Relaxed structures: Fm-3m VN(100) on R-3m RbErS2(10-14)

12 cells of VN(100) on 3 of RbErS2(10-14), with [011] along [20-2-1]; the film is strained by +3.5% and +2.3% in the plane and −1.4% along its normal. The learned potential PET-MAD placed the film on the substrate, for up to three pairs of terminations. DFT then relaxed up to 6 Å on each side of the interface, with the rest of the substrate held and the rest of the film rigid, and the same atoms of each slab alone.

The interface (21 Er, 72 N, 21 Rb, 42 S and 72 V atoms), relaxed in r2SCAN+rVV10:
228
Lattice="0 8.9001 0 -11.9978 0 0 0 0 44.8" pbc="T T F"
Rb -11.992 6.866 6.936
Rb -7.993 6.866 6.936
Rb -3.993 6.866 6.936
S -9.996 0.622 6.984
S -5.997 0.622 6.984
S -1.998 0.622 6.984
Er -7.999 2.354 7.428
Er -3.999 2.354 7.428
Er 0 2.354 7.428
S -9.997 4.267 7.415
S -5.998 4.267 7.415
S -1.999 4.267 7.415
S -7.998 2.446 10.074
S -3.999 2.446 10.074
S 0.001 2.446 10.074
Er -9.999 4.362 10.179
Er -6 4.362 10.179
Er -2 4.362 10.179
Rb -9.996 8.732 10.168
Rb -5.997 8.732 10.168
Rb -1.997 8.732 10.168
S -7.999 6.201 10.389
S -3.999 6.201 10.389
S 0 6.201 10.389
S -9.998 4.314 12.966
S -5.999 4.314 12.966
S -2 4.314 12.966
Rb -7.999 1.712 13.195
Rb -3.999 1.712 13.195
Rb 0 1.712 13.195
Er -7.999 6.162 13.195
Er -3.999 6.162 13.195
Er 0 6.162 13.195
S -9.998 8.009 13.424
S -5.999 8.009 13.424
S -2 8.009 13.424
S -7.999 6.111 15.926
S -3.999 6.111 15.926
S 0 6.111 15.926
Rb -9.998 3.509 16.155
Rb -5.999 3.509 16.155
Rb -2 3.509 16.155
Er -9.998 7.959 16.155
Er -5.999 7.959 16.155
Er -2 7.959 16.155
S -7.999 0.907 16.384
S -3.999 0.907 16.384
S 0 0.907 16.384
S -9.998 7.908 18.887
S -5.999 7.908 18.887
S -2 7.908 18.887
Er -7.999 0.856 19.116
Er -3.999 0.856 19.116
Er 0 0.856 19.116
Rb -7.999 5.306 19.116
Rb -3.999 5.306 19.116
Rb 0 5.306 19.116
S -9.998 2.704 19.345
S -5.999 2.704 19.345
S -2 2.704 19.345
S -8 0.805 21.847
S -3.998 0.801 21.813
S -0.006 0.806 21.837
Rb -5.995 7.068 22.022
Rb -2.014 7.075 22.011
Er -10.005 2.667 22.108
Er -5.986 2.653 22.075
Er -2.013 2.662 22.069
Rb -9.996 7.072 22.113
S -4.003 4.469 22.259
S -0.026 4.49 22.323
S -7.983 4.466 22.354
Rb -4.002 8.877 24.839
Rb -0.023 0.015 24.914
S -10.036 2.629 24.851
S -5.924 2.557 24.889
S -2.056 2.58 24.872
Rb -8.009 8.898 24.936
Er -7.9 4.416 25.124
Er -0.125 4.42 25.089
Er -4.009 4.475 25.065
S -5.981 6.263 25.098
S -2.074 6.305 25.105
S -10.014 6.174 25.324
N -0.718 4.341 27.416
N -4.023 4.457 27.351
N -3.878 1.42 27.494
N -7.158 4.404 27.458
N -9.93 1.298 27.635
N -6.98 1.386 27.636
N -0.821 1.384 27.63
V -5.437 2.573 27.573
V -2.094 2.832 27.584
V -5.83 5.898 27.581
V -2.468 6.319 27.57
N -3.974 7.49 27.557
N -9.886 4.345 27.686
N -7.062 7.462 27.71
N -0.9 7.479 27.691
V -11.12 2.826 27.801
V -11.186 5.95 27.777
V -8.771 5.998 27.764
N -9.968 7.564 27.77
V -2.462 0.038 27.866
V -8.562 2.762 27.896
V -5.379 8.839 27.867
V -8.429 0.089 27.989
V -11.47 8.814 27.963
V -4.032 4.514 29.213
V -1.054 4.211 29.34
V -6.864 4.585 29.404
V -4.18 1.512 29.508
N -5.467 3.082 29.546
N -2.45 5.772 29.543
N -2.607 2.96 29.564
N -5.328 5.935 29.58
V -3.717 7.375 29.612
N -2.466 0.112 29.707
V -10.015 1.486 29.677
V -6.728 1.521 29.703
V -1.02 1.68 29.656
N -8.413 2.946 29.717
N -11.429 2.978 29.7
V -10.006 4.586 29.721
N -11.601 5.883 29.684
N -8.428 5.881 29.722
V -9.991 7.178 29.736
V -6.863 7.158 29.675
V -1.205 7.341 29.718
N -5.446 8.793 29.729
N -11.477 0 29.781
N -8.447 8.875 29.785
N -4 1.528 31.64
N -6.964 4.395 31.629
N -1.011 4.421 31.622
V -2.53 0.006 31.692
N -10.03 1.475 31.707
N -6.856 1.483 31.698
N -1.016 1.522 31.703
V -8.477 2.689 31.714
V -2.602 2.85 31.742
N -9.925 4.427 31.724
N -3.937 4.443 31.656
V -11.439 5.84 31.663
V -2.323 5.79 31.735
N -3.919 7.316 31.669
N -9.898 7.366 31.722
N -6.886 7.42 31.707
N -0.946 7.403 31.708
V -5.175 8.877 31.734
V -8.424 0.164 31.759
V -11.568 3.191 31.755
V -5.49 3.173 31.759
V -5.443 5.823 31.773
V -8.163 5.868 31.758
V -11.258 8.815 31.778
V -9.96 1.469 33.702
V -6.96 1.469 33.702
V -3.961 1.469 33.702
V -0.961 1.469 33.702
N -11.459 2.952 33.702
N -8.46 2.952 33.702
N -5.46 2.952 33.702
N -2.461 2.952 33.702
V -9.96 4.435 33.702
V -6.96 4.435 33.702
V -3.961 4.435 33.702
V -0.961 4.435 33.702
N -11.459 5.919 33.702
N -8.46 5.919 33.702
N -5.46 5.919 33.702
N -2.461 5.919 33.702
V -9.96 7.402 33.702
V -6.96 7.402 33.702
V -3.961 7.402 33.702
V -0.961 7.402 33.702
N -11.459 8.885 33.702
N -8.46 8.885 33.702
N -5.46 8.885 33.702
N -2.461 8.885 33.702
N -9.949 1.473 35.717
N -6.95 1.473 35.717
N -3.95 1.473 35.717
N -0.951 1.473 35.717
N -9.949 4.44 35.717
N -6.95 4.44 35.717
N -3.95 4.44 35.717
N -0.951 4.44 35.717
N -9.949 7.407 35.717
N -6.95 7.407 35.717
N -3.95 7.407 35.717
N -0.951 7.407 35.717
V -11.448 2.955 35.791
V -8.449 2.955 35.791
V -5.449 2.955 35.791
V -2.45 2.955 35.791
V -11.448 5.922 35.791
V -8.449 5.922 35.791
V -5.449 5.922 35.791
V -2.45 5.922 35.791
V -11.448 8.889 35.791
V -8.449 8.889 35.791
V -5.449 8.889 35.791
V -2.45 8.889 35.791
V -9.955 1.472 37.586
V -6.955 1.472 37.586
V -3.956 1.472 37.586
V -0.956 1.472 37.586
V -9.955 4.439 37.586
V -6.955 4.439 37.586
V -3.956 4.439 37.586
V -0.956 4.439 37.586
V -9.955 7.406 37.586
V -6.955 7.406 37.586
V -3.956 7.406 37.586
V -0.956 7.406 37.586
N -11.451 2.958 37.805
N -8.451 2.958 37.805
N -5.452 2.958 37.805
N -2.452 2.958 37.805
N -11.451 5.925 37.805
N -8.451 5.925 37.805
N -5.452 5.925 37.805
N -2.452 5.925 37.805
N -11.451 8.891 37.805
N -8.451 8.891 37.805
N -5.452 8.891 37.805
N -2.452 8.891 37.805

The strained slab of Fm-3m VN(100) alone (72 N and 72 V atoms), relaxed in r2SCAN+rVV10:
144
Lattice="0 8.9001 0 -11.9978 0 0 0 0 24" pbc="T T F"
N -9.855 7.427 6.815
N -6.9 7.727 6.79
N -0.862 1.304 6.856
N -6.711 1.817 6.901
N -0.537 4.298 6.88
N -6.579 4.763 6.917
N -0.731 7.218 6.913
N -3.931 7.657 6.948
N -9.922 1.394 6.97
N -3.789 1.637 6.953
N -3.503 4.478 7.004
N -9.497 4.564 6.96
V -5.498 0.236 7.119
V -7.889 3.373 7.143
V -11.008 5.874 7.141
V -8.248 6.176 7.139
V -5.422 6.388 7.149
V -11.492 8.701 7.132
V -8.603 8.864 7.104
V -2.592 0.188 7.155
V -11.426 2.643 7.171
V -2.128 2.97 7.192
V -5.014 3.117 7.174
V -1.883 5.684 7.159
V -0.631 1.463 8.95
V -9.679 7.537 8.937
V -6.694 7.544 8.872
N -2.18 0.007 9.001
N -8.241 0.114 8.959
N -5.361 0.194 9.001
V -9.865 1.424 9.048
V -6.684 1.839 8.955
N -11.187 3.019 9.024
N -8.256 3.052 9.024
V -6.676 4.51 8.975
V -0.726 4.511 8.958
N -11.152 5.922 9.034
N -2.249 6.01 9.04
N -8.165 6.063 9.025
N -5.191 6.069 9.012
V -0.684 7.254 9.007
V -3.83 7.699 9.009
N -11.288 8.833 9.028
V -3.733 1.431 9.086
N -2.195 2.955 9.052
N -5.103 3.1 9.06
V -3.545 4.527 9.124
V -9.584 4.556 9.074
N -6.717 1.473 11.002
N -0.818 1.532 11.012
N -9.6 1.55 11.031
V -11.204 2.753 11.04
V -2.236 3.264 11.03
N -0.612 4.486 11.019
N -6.73 4.673 11.007
V -8.458 6.027 11.044
N -3.656 7.432 11.021
N -6.793 7.515 10.983
N -9.755 7.571 10.988
V -5.169 8.881 11.048
V -8.178 0.026 11.094
V -11.228 0.254 11.078
N -3.716 1.522 11.055
V -7.959 3.073 11.098
V -5.495 3.091 11.062
N -9.699 4.393 11.057
N -3.849 4.536 11.068
V -2.194 5.725 11.089
V -10.959 5.976 11.079
V -5.282 6.279 11.085
N -0.708 7.448 11.056
V -2.307 8.885 11.051
N -11.223 0.061 13.027
N -8.224 0.061 13.027
N -5.225 0.061 13.027
N -2.225 0.061 13.027
V -9.724 1.544 13.027
V -6.724 1.544 13.027
V -3.725 1.544 13.027
V -0.725 1.544 13.027
N -11.223 3.028 13.027
N -8.224 3.028 13.027
N -5.225 3.028 13.027
N -2.225 3.028 13.027
V -9.724 4.511 13.027
V -6.724 4.511 13.027
V -3.725 4.511 13.027
V -0.725 4.511 13.027
N -11.223 5.995 13.027
N -8.224 5.995 13.027
N -5.225 5.995 13.027
N -2.225 5.995 13.027
V -9.724 7.478 13.027
V -6.724 7.478 13.027
V -3.725 7.478 13.027
V -0.725 7.478 13.027
N -9.713 1.549 15.043
N -6.714 1.549 15.043
N -3.714 1.549 15.043
N -0.715 1.549 15.043
N -9.713 4.516 15.043
N -6.714 4.516 15.043
N -3.714 4.516 15.043
N -0.715 4.516 15.043
N -9.713 7.482 15.043
N -6.714 7.482 15.043
N -3.714 7.482 15.043
N -0.715 7.482 15.043
V -11.212 0.065 15.117
V -8.213 0.065 15.117
V -5.213 0.065 15.117
V -2.214 0.065 15.117
V -11.212 3.031 15.117
V -8.213 3.031 15.117
V -5.213 3.031 15.117
V -2.214 3.031 15.117
V -11.212 5.998 15.117
V -8.213 5.998 15.117
V -5.213 5.998 15.117
V -2.214 5.998 15.117
V -9.719 1.548 16.912
V -6.719 1.548 16.912
V -3.72 1.548 16.912
V -0.721 1.548 16.912
V -9.719 4.515 16.912
V -6.719 4.515 16.912
V -3.72 4.515 16.912
V -0.721 4.515 16.912
V -9.719 7.481 16.912
V -6.719 7.481 16.912
V -3.72 7.481 16.912
V -0.721 7.481 16.912
N -11.215 0.067 17.131
N -8.215 0.067 17.131
N -5.216 0.067 17.131
N -2.216 0.067 17.131
N -11.215 3.034 17.131
N -8.215 3.034 17.131
N -5.216 3.034 17.131
N -2.216 3.034 17.131
N -11.215 6.001 17.131
N -8.215 6.001 17.131
N -5.216 6.001 17.131
N -2.216 6.001 17.131
